Relaxed structures: Ge/In0.75Al0.25As0.0625P0.9375 on Ge(110)

Each layer is strained to the substrate's lattice, and an alloy is one quasirandom cell.

Bulk In0.75Al0.25As0.0625P0.9375, strained in its (110) plane (4 Al, 1 As, 12 In and 15 P atoms), relaxed in r2SCAN+rVV10:
32
Lattice="7.9903 0 0 0 11.3 0 0 0 8.3303" pbc="T T T"
P 5.894 4.244 0.923
As 1.995 9.8 0.933
P 5.994 9.77 0.933
In 4.05 0.032 0.991
In 7.935 0.039 0.995
P 2.094 4.334 1.029
Al 4.016 5.684 0.992
In 7.968 5.698 0.984
P 4.019 6.913 3.023
P 4.003 1.349 3.133
P 7.982 1.375 3.13
In 2.012 2.87 3.099
In 5.977 2.89 3.108
P 7.972 7.004 3.13
In 5.97 8.479 3.107
In 2.025 8.439 3.152
P 1.998 4.245 5.207
P 5.989 4.153 5.317
In 4.024 5.7 5.258
In 7.959 5.691 5.264
P 5.98 9.743 5.312
P 2.01 9.776 5.321
In 4.014 11.291 5.261
In 7.971 11.289 5.265
P 4.1 1.495 7.281
P 7.886 1.522 7.292
In 2.012 2.881 7.306
Al 5.977 2.883 7.298
P 7.984 7.209 7.283
Al 2.018 8.43 7.264
Al 5.974 8.459 7.303
P 4.003 7.115 7.389

A superlattice of the two layers (8 Al, 2 As, 64 Ge, 24 In and 30 P atoms), relaxed in r2SCAN:
128
Lattice="7.9903 0 0 0 11.3 0 0 0 32.6412" pbc="T T T"
Ge 5.995 4.315 0.888
Ge 5.992 9.929 0.922
Ge 1.999 9.965 0.897
Ge 4.013 0.057 1.008
Ge 7.973 0.057 0.998
Ge 1.996 4.412 1.015
Ge 4.022 5.771 0.992
Ge 7.964 5.772 1.012
Ge 3.999 1.571 2.944
Ge 7.986 1.57 2.939
Ge 1.998 2.987 2.99
Ge 5.992 2.995 2.951
Ge 4.003 7.232 2.964
Ge 7.983 7.235 2.973
Ge 1.998 8.641 2.955
Ge 5.993 8.643 2.991
Ge 0.003 0.16 4.949
Ge 3.993 0.16 4.948
Ge 1.997 4.381 4.994
Ge 5.993 4.386 4.964
Ge 0.002 5.796 4.952
Ge 3.993 5.796 4.953
Ge 1.998 10.04 4.962
Ge 5.992 10.052 4.981
Ge 3.995 1.57 6.947
Ge -0.001 7.214 6.944
Ge 0.001 1.57 6.952
Ge 1.998 2.981 6.992
Ge 5.992 2.982 6.968
Ge 3.996 7.211 6.954
Ge 1.998 8.626 6.961
Ge 5.992 8.629 6.974
Ge 0 0.152 8.945
Ge 3.996 0.153 8.936
Ge -0.001 5.807 8.941
Ge 1.997 4.393 8.987
Ge 5.994 4.39 8.975
Ge 3.996 5.807 8.965
Ge 1.998 10.042 8.96
Ge 5.993 10.041 8.975
Ge 3.994 1.56 10.93
Ge 0.001 7.225 10.927
Ge 0.002 1.548 10.952
Ge 1.996 2.97 10.982
Ge 5.996 2.964 10.974
Ge 3.995 7.23 10.959
Ge 1.996 8.64 10.968
Ge 5.995 8.637 10.984
Ge 3.996 0.159 12.925
Ge 7.987 5.808 12.905
Ge 0 0.157 12.967
Ge 2.003 4.415 12.963
Ge 5.989 4.413 12.954
Ge 3.999 5.819 12.951
Ge 2.007 10.041 12.987
Ge 5.985 10.044 13.001
Ge 4.002 1.55 14.914
Ge 7.985 1.582 14.949
Ge 2.015 2.951 14.93
Ge 5.977 2.965 14.933
Ge 7.984 7.169 14.91
Ge 2.027 8.496 14.901
Ge 5.967 8.531 14.946
Ge 4.004 7.069 15.046
P 2.085 4.141 16.956
P 5.909 4.14 16.985
Al 3.997 5.536 17.022
In 0.002 5.597 16.966
As 1.995 9.721 16.996
P 5.994 9.72 16.966
In 4.038 11.291 16.973
In 7.946 11.296 16.988
In 2.01 2.705 19.077
In 5.979 2.725 19.142
P 4.013 6.749 19.054
In 5.972 8.318 19.09
P 4.002 1.194 19.181
P 7.982 1.219 19.186
P 7.974 6.838 19.152
In 2.02 8.274 19.17
P 1.997 4.095 21.186
P 5.988 4.004 21.34
In 4.021 5.548 21.289
In 7.959 5.54 21.295
P 2.009 9.616 21.337
P 5.978 9.574 21.307
In 4.015 11.13 21.298
In 7.967 11.122 21.301
P 4.1 1.339 23.312
P 7.885 1.366 23.315
In 2.011 2.726 23.284
Al 5.977 2.726 23.31
P 7.984 7.054 23.315
Al 2.017 8.275 23.275
Al 5.974 8.304 23.303
P 4.002 6.966 23.408
P 5.893 4.095 25.251
P 2.095 4.178 25.339
Al 4.013 5.528 25.325
In 7.97 5.542 25.345
As 1.994 9.648 25.268
P 5.994 9.625 25.253
In 4.046 11.182 25.358
In 7.936 11.191 25.351
In 2.015 2.729 27.412
In 5.975 2.753 27.429
P 4.022 6.75 27.355
In 5.972 8.319 27.407
P 4.005 1.206 27.5
P 7.98 1.242 27.475
P 7.969 6.838 27.503
In 2.023 8.272 27.468
P 1.998 4.084 29.529
P 5.989 3.993 29.645
In 4.017 5.548 29.594
P 2.004 9.63 29.614
P 5.986 9.6 29.59
In 4.011 11.146 29.632
In 7.974 11.141 29.595
In 7.966 5.541 29.657
Al 5.995 2.723 31.621
Al 1.998 8.403 31.62
Al 5.992 8.397 31.614
P 4.082 1.339 31.687
P 7.904 1.328 31.666
In 1.996 2.775 31.663
P 0.001 7.086 31.695
P 3.994 7.083 31.659
